Relaxed structures: RbInPo

Films of RbInPo were cut with (001) or (110) faces. Each has the bulk's composition, and bare surfaces. Indices refer to the conventional cell of the ordered crystal (Cmcm). The in-plane lattice was held at the bulk's, and all atoms relaxed.

RbInPo (Cmcm), relaxed in PBEsol (VASP):
{"group": "Cmcm", "cell": {"a": 4.59, "b": 19.357, "c": 5.51}, "sites": [["In", "4c", 0, 0.0275, 0.25], ["Po", "4c", 0, 0.37, 0.75], ["Rb", "4c", 0, 0.1724, 0.75]]}

RbInPo (Cmcm), relaxed in LDA (SIESTA):
{"group": "Cmcm", "cell": {"a": 4.541, "b": 18.959, "c": 5.425}, "sites": [["In", "4c", 0, 0.0273, 0.25], ["Po", "4c", 0, 0.3678, 0.75], ["Rb", "4c", 0, 0.1723, 0.75]]}

The (001) surface of RbInPo (Cmcm), 8.3 Å film, relaxed in r2SCAN (VASP):
9
Lattice="10.0645 -0.0042 0 -1.0743 4.5286 0 0 0 18.5085" pbc="T T F"
In 0.605 0.143 6.441
Po 1.968 2.859 6.365
Rb 5.669 3.737 6.403
Rb 3.267 0.775 9.254
Po 6.953 1.649 9.254
In 8.431 4.392 9.254
In 0.605 0.143 12.067
Po 1.968 2.859 12.144
Rb 5.669 3.737 12.106

The (001) surface of RbInPo (Cmcm), 8.3 Å film, relaxed in PBEsol (VASP):
9
Lattice="9.9452 0.0003 0 -1.0595 4.4664 0 0 0 18.5085" pbc="T T F"
Po 1.944 2.82 6.399
In 0.582 0.138 6.482
Rb 5.609 3.689 6.451
Rb 3.235 0.767 9.254
Po 6.873 1.63 9.254
In 8.35 4.34 9.254
In 0.582 0.138 12.027
Po 1.944 2.82 12.109
Rb 5.609 3.689 12.057

The (001) surface of RbInPo (Cmcm), 8.3 Å film, relaxed in LDA (SIESTA):
9
Lattice="9.7451 -0.022 0 -1.0482 4.4188 0 0 0 18.5085" pbc="T T F"
In 0.548 0.13 6.515
Po 1.923 2.79 6.452
Rb 5.497 3.638 6.504
Rb 3.162 0.75 9.254
Po 6.7 1.589 9.254
In 8.187 4.276 9.254
In 0.548 0.13 11.993
Rb 5.497 3.638 12.004
Po 1.923 2.79 12.056

The (110) surface of RbInPo (Cmcm), 8.9 Å film, relaxed in r2SCAN (VASP):
12
Lattice="5.5481 0 0 0 10.0645 0 0 0 20.7724" pbc="T T F"
Po 4.161 2.65 6.79
Rb 4.161 6.215 7.218
In 4.161 10.034 7.682
In 1.387 9.171 8.798
Rb 1.387 2.72 9.124
Po 1.387 6.404 9.854
Po 4.161 0.443 10.919
Rb 4.161 4.128 11.649
In 4.161 7.741 11.974
In 1.387 6.878 13.09
Rb 1.387 0.632 13.554
Po 1.387 4.197 13.982

The (110) surface of RbInPo (Cmcm), 8.9 Å film, relaxed in PBEsol (VASP):
12
Lattice="5.5097 0 0 0 9.9452 0 0 0 20.7724" pbc="T T F"
Po 4.132 2.728 6.865
Rb 4.132 6.234 7.342
In 4.132 0.008 7.612
In 1.377 9.162 8.903
Rb 1.377 2.765 9.127
Po 1.377 6.375 9.951
Po 4.132 0.391 10.821
Rb 4.132 4.001 11.645
In 4.132 7.55 11.869
In 1.377 6.758 13.161
Rb 1.377 0.532 13.431
Po 1.377 4.038 13.908

The (110) surface of RbInPo (Cmcm), 8.9 Å film, relaxed in LDA (SIESTA):
12
Lattice="5.4272 0 0 0 9.7451 0 0 0 20.7724" pbc="T T F"
Po 4.07 2.871 7.241
Rb 4.07 6.264 7.39
In 4.07 0.094 7.708
In 1.357 9.061 8.901
Rb 1.357 2.706 9.455
Po 1.357 6.269 9.877
Po 4.07 0.361 10.895
Rb 4.07 3.925 11.317
In 4.07 7.315 11.871
In 1.357 6.536 13.064
Rb 1.357 0.366 13.382
Po 1.357 3.759 13.531
